Relaxed crystal structures

AgGePS (Pca21), relaxed in r2SCAN+rVV10:
{"group": "Pca2_1", "cell": {"a": 6.688, "b": 8.034, "c": 6.318}, "sites": [["Ge", "4a", 0.0893, 0.1179, 0], ["Ag", "4a", 0.1096, 0.6514, 0.0224], ["P", "4a", 0.0804, 0.1173, 0.3754], ["S", "4a", 0.029, 0.6368, 0.4148]]}

Mg2Ge2As3P (C2), relaxed in r2SCAN+rVV10:
{"group": "C2", "cell": {"a": 12.361, "b": 5.918, "c": 5.879, "beta": 117.93}, "sites": [["Mg", "4c", 0.1208, 0, 0.8635], ["Ge", "4c", 0.1235, 0.4882, 0.3785], ["As", "2a", 0, 0.7154, 0], ["As", "4c", 0.2502, 0.7412, 0.7273], ["P", "2b", 0, 0.2742, 0.5]]}

ZnGeAsP (Cc), relaxed in r2SCAN+rVV10:
{"group": "Cc", "cell": {"a": 7.842, "b": 7.835, "c": 6.697, "beta": 125.51}, "sites": [["Zn", "4a", 0, 0.1345, 0], ["Ge", "4a", 0.4864, 0.1202, -0.0002], ["As", "4a", 0.8663, 0.1243, 0.25], ["P", "4a", 0.3682, 0.122, 0.2494]]}
